Relaxed structures: P4/mbm Mo3B2(100) on Pm-3m TlBr(110)

6 cells of Mo3B2(100) on 5 of TlBr(110), with [01-1] along [1-11]; the film is strained by +1.1% and −3.6% in the plane and +0.9% along its normal. The learned potential PET-MAD placed the film on the substrate, for up to three pairs of terminations. DFT then relaxed up to 6 Å on each side of the interface, with the rest of the substrate held and the rest of the film rigid, and the same atoms of each slab alone.

The interface (48 B, 35 Br, 72 Mo and 35 Tl atoms), relaxed in r2SCAN+rVV10:
190
Lattice="3.9523 5.5893 0 -11.8568 11.1787 0 0 0 44.8" pbc="T T F"
Br -1.994 2.802 7.117
Br 1.959 2.802 7.117
Tl -3.969 5.584 7.111
Tl -0.016 5.584 7.111
Tl 3.936 5.584 7.111
Br -5.946 8.392 7.117
Br -1.994 8.392 7.117
Tl -7.921 11.173 7.111
Tl -3.969 11.173 7.111
Br -5.946 13.981 7.117
Tl -0.005 2.798 9.862
Br -1.987 5.594 9.854
Br 1.966 5.594 9.854
Tl -7.91 8.387 9.862
Tl -3.958 8.387 9.862
Tl -0.005 8.387 9.862
Br -9.891 11.183 9.854
Br -5.939 11.183 9.854
Br -1.987 11.183 9.854
Tl -7.91 13.976 9.862
Tl 0 0 12.734
Br -1.976 2.795 12.734
Br 1.976 2.795 12.734
Tl -3.952 5.589 12.734
Tl 0 5.589 12.734
Br -5.928 8.384 12.734
Br -1.976 8.384 12.734
Tl -7.904 11.179 12.734
Tl -3.952 11.179 12.734
Br -5.928 13.973 12.734
Tl 0 2.795 15.528
Br -5.928 5.589 15.528
Br -1.976 5.589 15.528
Br 1.976 5.589 15.528
Tl -7.904 8.384 15.528
Tl -3.952 8.384 15.528
Tl 0 8.384 15.528
Br -9.881 11.179 15.528
Br -5.928 11.179 15.528
Tl -7.904 13.973 15.528
Tl 0 0 18.323
Br -1.976 2.795 18.323
Br 1.976 2.795 18.323
Tl -3.952 5.589 18.323
Tl 0 5.589 18.323
Br -5.928 8.384 18.323
Br -1.976 8.384 18.323
Tl -7.904 11.179 18.323
Tl -3.952 11.179 18.323
Br -5.928 13.973 18.323
Tl 0.114 7.697 20.884
Tl -3.982 8.519 21.038
Tl 0.046 2.748 21.071
Br -2.064 5.519 21.113
Br -6.089 5.969 21.073
Br -9.888 11.347 21.132
Tl -8.083 8.593 21.191
Br -5.963 11.054 21.192
Br 2.047 5.362 21.271
Tl -7.831 13.865 21.334
Tl -4.424 4.38 22.931
Br -0.383 3.618 24.322
Br -9.586 9.217 24.319
Br -3.185 9.151 24.37
Tl -8.807 13.14 24.51
Br 0.276 7.348 24.902
Br -6.367 7.352 24.888
Tl 3.407 5.627 25.037
Tl -6.015 11.262 25.046
Tl -3.186 5.714 25.239
Mo 0.7 2.553 26.442
Mo -0.493 5.232 26.419
Mo -8.481 8.068 26.43
Mo -1.894 8.081 26.44
Mo -3.159 10.802 26.422
Mo -9.674 10.73 26.452
B -1.142 1.444 27.282
B -2.453 4.255 27.263
B -3.787 7.078 27.293
B -5.098 9.854 27.255
B -6.432 12.691 27.258
B -7.731 15.411 27.257
Mo -6.034 7.571 27.53
Mo 0.562 7.571 27.534
Mo -4.71 4.776 27.608
Mo 1.901 4.78 27.589
Mo -7.337 10.361 27.614
Mo -8.673 13.149 27.585
Mo -0.712 3.4 28.428
Mo -2.016 6.216 28.445
Mo -3.356 9.004 28.44
Mo -11.236 11.8 28.415
Mo -4.66 11.805 28.43
Mo -5.991 14.601 28.441
B 1.461 2.794 28.789
B 0.143 5.621 28.763
B -7.753 8.375 28.766
B -1.166 8.375 28.77
B -9.085 11.201 28.803
B -2.506 11.212 28.771
Mo -3.094 3.887 29.486
Mo -4.423 6.693 29.489
Mo 2.167 6.689 29.484
Mo -5.736 9.478 29.484
Mo -7.048 12.278 29.496
Mo -8.375 15.081 29.492
B 0.255 2.177 30.184
B -1.067 4.974 30.179
B -2.384 7.771 30.185
B -10.29 10.574 30.19
B -3.704 10.57 30.185
B -5.018 13.36 30.183
Mo 1.083 4.347 30.518
Mo -8.134 9.94 30.533
Mo -1.55 9.939 30.517
Mo -6.802 7.153 30.552
Mo -0.216 7.153 30.552
Mo -9.438 12.744 30.552
Mo -1.544 2.957 31.486
Mo -2.865 5.748 31.475
Mo 3.724 5.751 31.476
Mo -4.179 8.544 31.484
Mo -5.497 11.34 31.476
Mo -6.816 14.134 31.485
B -3.713 3.576 31.841
B -5.027 6.37 31.847
B 1.56 6.371 31.846
B -6.346 9.167 31.844
B -7.66 11.959 31.85
B -8.983 14.758 31.844
Mo 0.845 2.487 32.526
Mo -0.473 5.282 32.526
Mo -8.377 8.077 32.526
Mo -1.79 8.077 32.526
Mo -9.695 10.872 32.526
Mo -3.108 10.872 32.526
B -1.19 1.406 33.203
B -2.508 4.201 33.203
B -3.825 6.996 33.203
B -5.143 9.79 33.203
B -6.46 12.585 33.203
B -7.777 15.38 33.203
Mo -4.696 4.802 33.558
Mo 1.891 4.802 33.558
Mo -6.013 7.596 33.558
Mo 0.574 7.596 33.558
Mo -7.331 10.391 33.558
Mo -8.648 13.186 33.558
Mo -0.694 3.425 34.473
Mo -2.012 6.22 34.473
Mo -3.329 9.015 34.473
Mo -11.234 11.809 34.473
Mo -4.647 11.809 34.473
Mo -5.964 14.604 34.473
B 1.469 2.812 34.952
B 0.151 5.607 34.952
B -7.753 8.402 34.952
B -1.166 8.402 34.952
B -9.071 11.196 34.952
B -2.484 11.196 34.952
Mo -3.084 3.894 35.518
Mo -4.402 6.689 35.518
Mo 2.185 6.689 35.518
Mo -5.719 9.483 35.518
Mo -7.037 12.278 35.518
Mo -8.354 15.073 35.518
B 0.258 2.172 36.241
B -1.059 4.967 36.241
B -2.377 7.762 36.241
B -10.281 10.556 36.241
B -3.694 10.556 36.241
B -5.011 13.351 36.241
Mo 1.092 4.36 36.684
Mo -6.812 7.155 36.684
Mo -0.225 7.155 36.684
Mo -8.13 9.949 36.684
Mo -1.542 9.949 36.684
Mo -9.447 12.744 36.684
Mo -1.568 2.93 37.385
Mo -2.885 5.725 37.385
Mo 3.702 5.725 37.385
Mo -4.203 8.519 37.385
Mo -5.52 11.314 37.385
Mo -6.837 14.109 37.385
B -3.626 3.607 37.688
B -4.943 6.401 37.688
B 1.644 6.401 37.688
B -6.261 9.196 37.688
B -7.578 11.991 37.688
B -8.896 14.785 37.688

The strained slab of P4/mbm Mo3B2(100) alone (48 B and 72 Mo atoms), relaxed in r2SCAN+rVV10:
120
Lattice="3.9523 5.5893 0 -11.8568 11.1787 0 0 0 25.6" pbc="T T F"
Mo 0.736 2.456 7.201
Mo -0.581 5.251 7.201
Mo -8.486 8.047 7.201
Mo -1.899 8.046 7.201
Mo -9.803 10.841 7.201
Mo -3.216 10.84 7.201
B -1.163 1.436 7.929
B -2.481 4.231 7.929
B -3.798 7.025 7.929
B -5.116 9.82 7.929
B -6.433 12.614 7.929
B -7.75 15.409 7.929
Mo -4.706 4.772 8.253
Mo 1.881 4.772 8.254
Mo -6.023 7.567 8.254
Mo 0.564 7.567 8.254
Mo -7.34 10.361 8.254
Mo -8.658 13.156 8.254
Mo -0.715 3.4 9.11
Mo -2.032 6.195 9.109
Mo -3.35 8.99 9.109
Mo -11.254 11.784 9.11
Mo -4.667 11.784 9.109
Mo -5.984 14.579 9.11
B 1.456 2.794 9.467
B 0.139 5.588 9.467
B -7.766 8.383 9.467
B -1.178 8.383 9.467
B -9.083 11.178 9.467
B -2.496 11.178 9.467
Mo -3.108 3.88 10.168
Mo -4.426 6.675 10.168
Mo 2.161 6.675 10.168
Mo -5.743 9.47 10.168
Mo -7.061 12.264 10.168
Mo -8.378 15.059 10.168
B 0.238 2.168 10.869
B -1.08 4.963 10.869
B -2.397 7.757 10.869
B -10.302 10.552 10.869
B -3.715 10.552 10.869
B -5.032 13.347 10.869
Mo 1.083 4.338 11.217
Mo -6.822 7.133 11.217
Mo -0.235 7.133 11.217
Mo -8.139 9.928 11.217
Mo -1.552 9.928 11.217
Mo -9.457 12.722 11.217
Mo -1.552 2.944 12.164
Mo -2.87 5.739 12.164
Mo 3.717 5.739 12.164
Mo -4.187 8.534 12.164
Mo -5.505 11.328 12.164
Mo -6.822 14.123 12.164
B -3.719 3.563 12.528
B -5.037 6.358 12.528
B 1.55 6.358 12.527
B -6.354 9.153 12.528
B -7.671 11.947 12.528
B -8.989 14.742 12.528
Mo 0.837 2.474 13.207
Mo -0.48 5.269 13.207
Mo -8.385 8.063 13.207
Mo -1.797 8.063 13.207
Mo -9.702 10.858 13.207
Mo -3.115 10.858 13.207
B -1.198 1.393 13.884
B -2.515 4.188 13.884
B -3.832 6.982 13.884
B -5.15 9.777 13.884
B -6.467 12.572 13.884
B -7.785 15.366 13.884
Mo -4.703 4.788 14.239
Mo 1.884 4.788 14.239
Mo -6.02 7.583 14.239
Mo 0.567 7.583 14.239
Mo -7.338 10.378 14.239
Mo -8.655 13.172 14.239
Mo -0.702 3.412 15.154
Mo -2.019 6.207 15.154
Mo -3.336 9.001 15.154
Mo -11.241 11.796 15.154
Mo -4.654 11.796 15.154
Mo -5.971 14.591 15.154
B 1.461 2.799 15.633
B 0.144 5.593 15.633
B -7.76 8.388 15.633
B -1.173 8.388 15.633
B -9.078 11.183 15.633
B -2.491 11.183 15.633
Mo -3.092 3.881 16.199
Mo -4.409 6.675 16.199
Mo 2.178 6.675 16.199
Mo -5.726 9.47 16.199
Mo -7.044 12.265 16.199
Mo -8.361 15.059 16.199
B 0.251 2.159 16.922
B -1.066 4.954 16.922
B -2.384 7.748 16.922
B -10.288 10.543 16.922
B -3.701 10.543 16.922
B -5.019 13.338 16.922
Mo 1.085 4.347 17.365
Mo -6.819 7.141 17.365
Mo -0.232 7.141 17.365
Mo -8.137 9.936 17.365
Mo -1.55 9.936 17.365
Mo -9.454 12.731 17.365
Mo -1.575 2.917 18.066
Mo -2.893 5.711 18.066
Mo 3.694 5.711 18.066
Mo -4.21 8.506 18.066
Mo -5.527 11.3 18.066
Mo -6.845 14.095 18.066
B -3.633 3.593 18.369
B -4.951 6.388 18.369
B 1.636 6.388 18.369
B -6.268 9.183 18.369
B -7.586 11.977 18.369
B -8.903 14.772 18.369

The interface (48 B, 35 Br, 72 Mo and 35 Tl atoms), relaxed in r2SCAN+rVV10:
190
Lattice="3.9523 5.5893 0 -11.8568 11.1787 0 0 0 44.8" pbc="T T F"
Br -1.994 2.802 7.239
Br 1.959 2.802 7.239
Tl -3.969 5.584 7.234
Tl -0.016 5.584 7.234
Tl 3.936 5.584 7.234
Br -5.946 8.392 7.239
Br -1.994 8.392 7.239
Tl -7.921 11.173 7.234
Tl -3.969 11.173 7.234
Br -5.946 13.981 7.239
Tl -0.005 2.798 9.985
Br -1.987 5.594 9.976
Br 1.966 5.594 9.976
Tl -7.91 8.387 9.985
Tl -3.958 8.387 9.985
Tl -0.005 8.387 9.985
Br -9.891 11.183 9.976
Br -5.939 11.183 9.976
Br -1.987 11.183 9.976
Tl -7.91 13.976 9.985
Tl 0 0 12.857
Br -1.976 2.795 12.857
Br 1.976 2.795 12.857
Tl -3.952 5.589 12.857
Tl 0 5.589 12.857
Br -5.928 8.384 12.857
Br -1.976 8.384 12.857
Tl -7.904 11.179 12.857
Tl -3.952 11.179 12.857
Br -5.928 13.973 12.857
Tl 0 2.795 15.651
Br -5.928 5.589 15.651
Br -1.976 5.589 15.651
Br 1.976 5.589 15.651
Tl -7.904 8.384 15.651
Tl -3.952 8.384 15.651
Tl 0 8.384 15.651
Br -9.881 11.179 15.651
Br -5.928 11.179 15.651
Tl -7.904 13.973 15.651
Tl 0 0 18.446
Br -1.976 2.795 18.446
Br 1.976 2.795 18.446
Tl -3.952 5.589 18.446
Tl 0 5.589 18.446
Br -5.928 8.384 18.446
Br -1.976 8.384 18.446
Tl -7.904 11.179 18.446
Tl -3.952 11.179 18.446
Br -5.928 13.973 18.446
Tl -7.855 8.131 21.122
Tl 0.032 8.264 21.052
Br -9.996 11.27 21.104
Tl -7.928 14.183 21.134
Br 1.889 5.459 21.231
Br -1.951 11.105 21.225
Br -5.833 11.164 21.193
Br -2.101 5.548 21.528
Tl -3.904 8.559 21.483
Tl -0.034 2.95 21.783
Tl -8.051 10.909 23.394
Tl -3.882 5.532 24.086
Br 0.233 7.449 24.149
Br -6.346 7.888 24.105
Br -9.289 13.624 24.146
Tl -0.725 4.015 25.048
Tl -2.866 8.999 24.981
Tl -6.097 14.679 24.983
Br -0.426 0.45 25.193
Br -5.456 11.454 25.246
Mo -6.08 7.797 26.688
Mo 0.462 7.798 26.691
Mo -7.46 10.559 26.744
Mo -8.754 13.397 26.711
Mo -4.741 5.029 26.76
Mo 1.746 4.961 26.759
B 1.019 2.895 27.116
B -0.31 5.661 27.114
B -8.169 8.48 27.107
B -1.583 8.47 27.124
B -9.487 11.263 27.093
B -2.858 11.275 27.112
Mo -0.95 1.747 27.479
Mo -2.321 4.546 27.529
Mo -3.624 7.358 27.509
Mo -4.901 10.201 27.501
Mo -6.214 12.924 27.451
Mo -7.571 15.786 27.474
B 2.236 3.486 28.328
B 0.908 6.281 28.312
B -6.973 9.081 28.32
B -0.4 9.066 28.344
B -8.295 11.877 28.311
B -5.657 6.307 28.354
Mo -1.312 6.85 28.728
Mo -9.234 9.637 28.745
Mo -2.618 9.661 28.741
Mo -10.517 12.453 28.717
Mo -3.915 12.46 28.719
Mo -0.015 4.039 28.766
Mo 2.707 5.505 29.542
Mo -6.504 11.09 29.537
Mo -2.569 2.703 29.578
Mo -3.872 5.505 29.584
Mo -5.188 8.3 29.568
Mo -7.828 13.887 29.574
B -0.427 2.076 29.969
B -1.74 4.874 29.993
B -3.052 7.675 29.981
B -10.966 10.466 29.967
B -4.365 10.471 29.968
B -5.688 13.258 29.96
Mo 1.628 3.174 30.648
Mo 0.317 5.971 30.645
Mo -7.589 8.778 30.645
Mo -8.908 11.56 30.644
Mo -6.27 5.983 30.66
Mo -1.007 8.766 30.654
B -2.929 4.259 31.303
B -4.241 7.063 31.304
B 2.344 7.05 31.297
B -5.563 9.861 31.294
B -6.877 12.645 31.288
B -8.198 15.443 31.288
Mo 0.57 0.862 31.716
Mo -0.743 3.656 31.739
Mo -2.06 6.455 31.727
Mo -3.378 9.256 31.729
Mo -4.698 12.042 31.713
Mo -6.016 14.834 31.727
Mo -4.704 5.044 32.62
Mo 1.883 5.044 32.62
Mo -6.021 7.838 32.62
Mo 0.566 7.838 32.62
Mo -7.338 10.633 32.62
Mo -8.656 13.428 32.62
B 1.031 2.86 33.016
B -0.286 5.655 33.016
B -8.191 8.45 33.016
B -1.604 8.45 33.016
B -9.508 11.244 33.016
B -2.921 11.244 33.016
Mo -1.004 1.778 33.642
Mo -2.321 4.573 33.642
Mo -3.638 7.367 33.642
Mo -4.956 10.162 33.642
Mo -6.273 12.957 33.642
Mo -7.591 15.751 33.642
B 2.215 3.483 34.346
B -5.69 6.278 34.346
B 0.897 6.277 34.346
B -7.007 9.072 34.346
B -0.42 9.072 34.346
B -8.325 11.867 34.346
Mo 0.082 4.104 34.776
Mo -1.236 6.898 34.776
Mo -9.14 9.693 34.776
Mo -2.553 9.693 34.776
Mo -10.458 12.488 34.776
Mo -3.871 12.488 34.776
Mo -2.608 2.682 35.58
Mo -3.926 5.476 35.58
Mo 2.661 5.476 35.58
Mo -5.243 8.271 35.58
Mo -6.561 11.066 35.58
Mo -7.878 13.86 35.58
B -0.402 2.09 35.963
B -1.719 4.885 35.963
B -3.037 7.68 35.963
B -10.941 10.474 35.963
B -4.354 10.474 35.963
B -5.671 13.269 35.963
Mo 1.639 3.158 36.8
Mo -6.265 5.952 36.8
Mo 0.322 5.952 36.8
Mo -7.583 8.747 36.8
Mo -0.996 8.747 36.8
Mo -8.9 11.541 36.8
B -1.582 1.499 37.19
B -2.9 4.293 37.19
B -4.217 7.088 37.19
B -5.534 9.883 37.19
B -6.852 12.677 37.19
B -8.169 15.472 37.19
Mo 0.459 0.794 37.555
Mo -0.858 3.588 37.555
Mo -2.176 6.383 37.555
Mo -3.493 9.178 37.555
Mo -4.811 11.972 37.555
Mo -6.128 14.767 37.555

The strained slab of P4/mbm Mo3B2(100) alone (48 B and 72 Mo atoms), relaxed in r2SCAN+rVV10:
120
Lattice="3.9523 5.5893 0 -11.8568 11.1787 0 0 0 24" pbc="T T F"
Mo -4.77 4.998 6.621
Mo 1.817 4.997 6.621
Mo -6.088 7.792 6.621
Mo 0.499 7.792 6.621
Mo -7.405 10.587 6.621
Mo -8.722 13.382 6.621
B 1.051 2.878 6.958
B -0.266 5.673 6.958
B -8.171 8.467 6.958
B -1.584 8.467 6.958
B -9.488 11.262 6.958
B -2.901 11.262 6.958
Mo -0.963 1.752 7.316
Mo -2.28 4.547 7.316
Mo -3.598 7.342 7.316
Mo -4.915 10.136 7.316
Mo -6.233 12.931 7.316
Mo -7.55 15.726 7.316
B 2.223 3.473 8.196
B -5.681 6.268 8.196
B 0.906 6.268 8.196
B -6.998 9.063 8.196
B -0.411 9.062 8.196
B -8.316 11.857 8.196
Mo -0.003 4.044 8.597
Mo -1.32 6.839 8.597
Mo -9.225 9.634 8.597
Mo -2.638 9.634 8.597
Mo -10.542 12.428 8.597
Mo -3.955 12.428 8.597
Mo -2.55 2.696 9.374
Mo -3.868 5.491 9.374
Mo 2.719 5.491 9.373
Mo -5.185 8.285 9.374
Mo -6.503 11.08 9.374
Mo -7.82 13.875 9.374
B -0.42 2.073 9.824
B -1.737 4.867 9.824
B -3.054 7.662 9.824
B -10.959 10.457 9.824
B -4.372 10.457 9.824
B -5.689 13.252 9.824
Mo 1.633 3.17 10.495
Mo -6.271 5.964 10.495
Mo 0.316 5.964 10.495
Mo -7.589 8.759 10.495
Mo -1.002 8.759 10.495
Mo -8.906 11.554 10.495
B -2.928 4.253 11.137
B -4.246 7.048 11.137
B 2.341 7.048 11.137
B -5.563 9.842 11.137
B -6.881 12.637 11.137
B -8.198 15.432 11.137
Mo 0.566 0.854 11.571
Mo -0.751 3.649 11.571
Mo -2.069 6.444 11.571
Mo -3.386 9.238 11.571
Mo -4.704 12.033 11.571
Mo -6.021 14.828 11.571
Mo -4.708 5.038 12.463
Mo 1.879 5.038 12.463
Mo -6.026 7.832 12.463
Mo 0.562 7.832 12.463
Mo -7.343 10.627 12.463
Mo -8.66 13.422 12.463
B 1.027 2.854 12.859
B -0.291 5.649 12.859
B -8.195 8.443 12.859
B -1.608 8.443 12.859
B -9.513 11.238 12.859
B -2.926 11.238 12.859
Mo -1.008 1.772 13.485
Mo -2.325 4.566 13.485
Mo -3.643 7.361 13.485
Mo -4.96 10.156 13.485
Mo -6.278 12.95 13.485
Mo -7.595 15.745 13.485
B 2.21 3.477 14.188
B -5.694 6.271 14.188
B 0.893 6.271 14.188
B -7.012 9.066 14.188
B -0.425 9.066 14.188
B -8.329 11.861 14.188
Mo 0.077 4.098 14.618
Mo -1.24 6.892 14.618
Mo -9.145 9.687 14.618
Mo -2.558 9.687 14.618
Mo -10.462 12.482 14.618
Mo -3.875 12.482 14.618
Mo -2.613 2.675 15.422
Mo -3.93 5.47 15.422
Mo 2.657 5.47 15.422
Mo -5.248 8.265 15.422
Mo -6.565 11.059 15.422
Mo -7.882 13.854 15.422
B -0.406 2.084 15.806
B -1.724 4.879 15.806
B -3.041 7.674 15.806
B -10.945 10.468 15.806
B -4.358 10.468 15.806
B -5.676 13.263 15.806
Mo 1.635 3.151 16.643
Mo -6.27 5.946 16.643
Mo 0.317 5.946 16.643
Mo -7.587 8.741 16.643
Mo -1 8.741 16.643
Mo -8.905 11.535 16.643
B -2.904 4.287 17.033
B -4.221 7.082 17.033
B 2.366 7.082 17.033
B -5.539 9.876 17.033
B -6.856 12.671 17.033
B -8.174 15.466 17.033
Mo 0.455 0.788 17.398
Mo -0.863 3.582 17.398
Mo -2.18 6.377 17.398
Mo -3.498 9.171 17.398
Mo -4.815 11.966 17.398
Mo -6.133 14.761 17.398

The interface (48 B, 35 Br, 72 Mo and 35 Tl atoms), relaxed in r2SCAN+rVV10:
190
Lattice="3.9523 5.5893 0 -11.8568 11.1787 0 0 0 44.8" pbc="T T F"
Br -1.994 2.802 7.183
Br 1.959 2.802 7.183
Tl -3.969 5.584 7.177
Tl -0.016 5.584 7.177
Tl 3.936 5.584 7.177
Br -5.946 8.392 7.183
Br -1.994 8.392 7.183
Tl -7.921 11.173 7.177
Tl -3.969 11.173 7.177
Br -5.946 13.981 7.183
Tl -0.005 2.798 9.929
Br -1.987 5.594 9.92
Br 1.966 5.594 9.92
Tl -7.91 8.387 9.929
Tl -3.958 8.387 9.929
Tl -0.005 8.387 9.929
Br -9.891 11.183 9.92
Br -5.939 11.183 9.92
Br -1.987 11.183 9.92
Tl -7.91 13.976 9.929
Tl 0 0 12.8
Br -1.976 2.795 12.8
Br 1.976 2.795 12.8
Tl -3.952 5.589 12.8
Tl 0 5.589 12.8
Br -5.928 8.384 12.8
Br -1.976 8.384 12.8
Tl -7.904 11.179 12.8
Tl -3.952 11.179 12.8
Br -5.928 13.973 12.8
Tl 0 2.795 15.595
Br -5.928 5.589 15.595
Br -1.976 5.589 15.595
Br 1.976 5.589 15.595
Tl -7.904 8.384 15.595
Tl -3.952 8.384 15.595
Tl 0 8.384 15.595
Br -9.881 11.179 15.595
Br -5.928 11.179 15.595
Tl -7.904 13.973 15.595
Tl 0 0 18.39
Br -1.976 2.795 18.39
Br 1.976 2.795 18.39
Tl -3.952 5.589 18.39
Tl 0 5.589 18.39
Br -5.928 8.384 18.39
Br -1.976 8.384 18.39
Tl -7.904 11.179 18.39
Tl -3.952 11.179 18.39
Br -5.928 13.973 18.39
Br 2.031 5.613 21.033
Tl -0.047 8.486 21.016
Br -5.958 11.15 21.048
Tl -0.016 2.74 21.123
Br -2.056 11.17 21.148
Tl -7.879 14.055 21.087
Br -1.946 5.605 21.245
Tl -4.033 8.437 21.174
Br -9.939 11.163 21.198
Tl -7.977 8.197 21.372
Tl 0.486 6.662 23.879
Tl -7.948 11.592 23.89
Tl 1.843 3.368 24.025
Tl -4.32 5.555 24.102
Br -2.398 8.386 24.381
Tl -5.785 8.733 24.355
Br -4.634 11.951 24.414
Br -1.592 3.91 24.825
Br -0.201 0.858 24.87
Br -6.702 14.678 24.871
B -5.692 6.639 26.446
B -7.021 9.432 26.445
B 2.158 3.869 26.474
B 0.822 6.697 26.47
B -0.405 9.521 26.539
B -8.359 12.207 26.468
Mo 0.104 4.562 26.708
Mo -1.235 7.416 26.731
Mo -9.084 10.063 26.714
Mo -2.503 10.064 26.733
Mo -3.823 12.837 26.718
Mo -10.422 12.879 26.729
Mo -2.496 3.153 27.399
Mo 2.769 5.929 27.385
Mo -7.763 14.27 27.395
Mo -5.172 8.68 27.544
Mo -6.484 11.456 27.509
Mo -3.851 5.906 27.559
B -0.361 2.512 27.9
B -1.688 5.335 27.904
B -3.022 8.082 27.929
B -4.321 10.85 27.893
B -10.903 10.869 27.894
B -5.627 13.639 27.906
Mo 1.675 3.586 28.621
Mo -6.255 6.35 28.637
Mo 0.356 6.386 28.624
Mo -7.566 9.153 28.631
Mo -8.879 11.968 28.636
Mo -0.968 9.14 28.656
B -1.568 1.876 29.186
B -2.864 4.652 29.229
B -5.516 10.256 29.241
B -6.846 13.061 29.205
B -8.163 15.849 29.178
B -4.203 7.455 29.261
Mo 0.582 1.257 29.652
Mo -0.719 4.054 29.655
Mo -2.036 6.844 29.679
Mo -9.96 9.636 29.653
Mo -3.36 9.638 29.676
Mo -4.68 12.428 29.666
Mo -4.64 5.455 30.592
Mo 1.936 5.452 30.586
Mo -5.973 8.244 30.595
Mo 0.628 8.243 30.597
Mo -7.289 11.044 30.58
Mo -8.609 13.838 30.59
B 1.064 3.269 30.951
B -0.244 6.06 30.953
B -8.163 8.858 30.956
B -1.566 8.852 30.963
B -2.887 11.647 30.961
B -9.48 11.654 30.954
Mo -0.973 2.174 31.638
Mo -2.29 4.969 31.638
Mo -3.607 7.764 31.638
Mo -4.925 10.558 31.638
Mo -6.242 13.353 31.638
Mo -7.56 16.148 31.638
B 2.261 3.886 32.316
B -5.644 6.68 32.316
B 0.943 6.68 32.316
B -6.961 9.475 32.316
B -0.374 9.475 32.316
B -8.279 12.27 32.316
Mo 0.091 4.498 32.675
Mo -1.227 7.293 32.675
Mo -9.131 10.087 32.675
Mo -2.544 10.087 32.675
Mo -10.449 12.882 32.675
Mo -3.861 12.882 32.675
Mo -2.541 3.1 33.609
Mo -3.858 5.894 33.609
Mo 2.729 5.894 33.609
Mo -5.176 8.689 33.609
Mo -6.493 11.484 33.609
Mo -7.811 14.278 33.609
B -0.378 2.485 33.962
B -1.696 5.28 33.962
B -3.013 8.074 33.962
B -10.918 10.869 33.962
B -4.33 10.869 33.962
B -5.648 13.664 33.962
Mo 1.656 3.57 34.658
Mo -6.249 6.365 34.658
Mo 0.338 6.365 34.658
Mo -7.566 9.16 34.658
Mo -0.979 9.159 34.658
Mo -8.884 11.954 34.658
B -1.624 1.83 35.386
B -2.941 4.625 35.386
B -4.258 7.42 35.386
B -5.576 10.214 35.386
B -6.893 13.009 35.386
B -8.211 15.804 35.386
Mo 0.56 1.227 35.725
Mo -0.757 4.022 35.725
Mo -2.075 6.816 35.725
Mo -9.979 9.611 35.725
Mo -3.392 9.611 35.725
Mo -4.71 12.406 35.725
Mo -4.703 5.435 36.593
Mo 1.884 5.435 36.593
Mo -6.02 8.229 36.593
Mo 0.567 8.23 36.593
Mo -7.338 11.024 36.593
Mo -8.655 13.819 36.593
B 1.021 3.213 36.923
B -0.296 6.008 36.923
B -8.201 8.802 36.923
B -1.614 8.802 36.923
B -9.518 11.597 36.923
B -2.931 11.597 36.923
Mo -0.861 2.21 37.609
Mo -2.178 5.004 37.609
Mo -3.496 7.799 37.609
Mo -4.813 10.594 37.609
Mo -6.13 13.388 37.609
Mo -7.448 16.183 37.609

The strained slab of P4/mbm Mo3B2(100) alone (48 B and 72 Mo atoms), relaxed in r2SCAN+rVV10:
120
Lattice="3.9523 5.5893 0 -11.8568 11.1787 0 0 0 25.6" pbc="T T F"
B 2.205 3.887 7.189
B -5.7 6.682 7.189
B 0.887 6.682 7.189
B -7.017 9.476 7.189
B -0.43 9.476 7.189
B -8.335 12.271 7.189
Mo 0.149 4.559 7.535
Mo -7.756 7.353 7.535
Mo -1.169 7.353 7.535
Mo -9.073 10.148 7.535
Mo -2.486 10.148 7.535
Mo -10.391 12.943 7.535
Mo -2.531 3.107 8.254
Mo -3.848 5.901 8.254
Mo 2.739 5.901 8.254
Mo -5.166 8.696 8.254
Mo -6.483 11.491 8.254
Mo -7.8 14.285 8.254
B -0.385 2.498 8.63
B -1.702 5.293 8.63
B -3.02 8.088 8.63
B -10.924 10.882 8.63
B -4.337 10.883 8.63
B -5.655 13.677 8.63
Mo 1.651 3.587 9.382
Mo -6.254 6.381 9.382
Mo 0.333 6.381 9.382
Mo -7.571 9.176 9.382
Mo -0.984 9.176 9.382
Mo -8.889 11.971 9.382
B -1.562 1.886 9.972
B -2.88 4.681 9.972
B -4.197 7.476 9.972
B -5.514 10.27 9.972
B -6.832 13.065 9.972
B -8.149 15.86 9.972
Mo 0.586 1.267 10.432
Mo -0.732 4.061 10.432
Mo -2.049 6.856 10.432
Mo -9.954 9.651 10.432
Mo -3.366 9.651 10.432
Mo -4.684 12.445 10.432
Mo -4.643 5.473 11.348
Mo 1.944 5.473 11.348
Mo -5.961 8.267 11.348
Mo 0.626 8.267 11.348
Mo -7.278 11.062 11.348
Mo -8.596 13.857 11.348
B 1.068 3.282 11.713
B -0.25 6.076 11.713
B -8.154 8.871 11.713
B -1.567 8.871 11.713
B -9.471 11.666 11.713
B -2.884 11.666 11.713
Mo -0.97 2.191 12.397
Mo -2.288 4.986 12.397
Mo -3.605 7.781 12.397
Mo -4.922 10.575 12.397
Mo -6.24 13.37 12.397
Mo -7.557 16.165 12.397
B 2.263 3.902 13.076
B -5.641 6.697 13.076
B 0.946 6.697 13.076
B -6.958 9.492 13.076
B -0.371 9.492 13.076
B -8.276 12.286 13.076
Mo 0.093 4.515 13.435
Mo -1.224 7.31 13.435
Mo -9.129 10.104 13.435
Mo -2.542 10.104 13.435
Mo -10.446 12.899 13.435
Mo -3.859 12.899 13.435
Mo -2.538 3.116 14.368
Mo -3.856 5.911 14.368
Mo 2.731 5.911 14.368
Mo -5.173 8.706 14.368
Mo -6.491 11.501 14.368
Mo -7.808 14.295 14.368
B -0.376 2.502 14.721
B -1.693 5.297 14.721
B -3.01 8.091 14.721
B -10.915 10.886 14.721
B -4.328 10.886 14.721
B -5.645 13.681 14.721
Mo 1.658 3.587 15.417
Mo -6.246 6.382 15.417
Mo 0.341 6.382 15.417
Mo -7.564 9.176 15.417
Mo -0.977 9.176 15.417
Mo -8.881 11.971 15.417
B -1.621 1.847 16.145
B -2.938 4.642 16.145
B -4.256 7.437 16.145
B -5.573 10.231 16.145
B -6.891 13.026 16.145
B -8.208 15.821 16.145
Mo 0.563 1.244 16.484
Mo -0.755 4.039 16.484
Mo -2.072 6.833 16.484
Mo -9.977 9.628 16.484
Mo -3.39 9.628 16.484
Mo -4.707 12.423 16.484
Mo -4.7 5.452 17.352
Mo 1.887 5.452 17.352
Mo -6.018 8.246 17.352
Mo 0.57 8.246 17.352
Mo -7.335 11.041 17.352
Mo -8.652 13.836 17.352
B 1.024 3.23 17.682
B -0.294 6.024 17.682
B -8.198 8.819 17.682
B -1.611 8.819 17.682
B -9.516 11.614 17.682
B -2.929 11.614 17.682
Mo -0.858 2.227 18.369
Mo -2.176 5.021 18.369
Mo -3.493 7.816 18.369
Mo -4.81 10.611 18.369
Mo -6.128 13.405 18.369
Mo -7.445 16.2 18.369
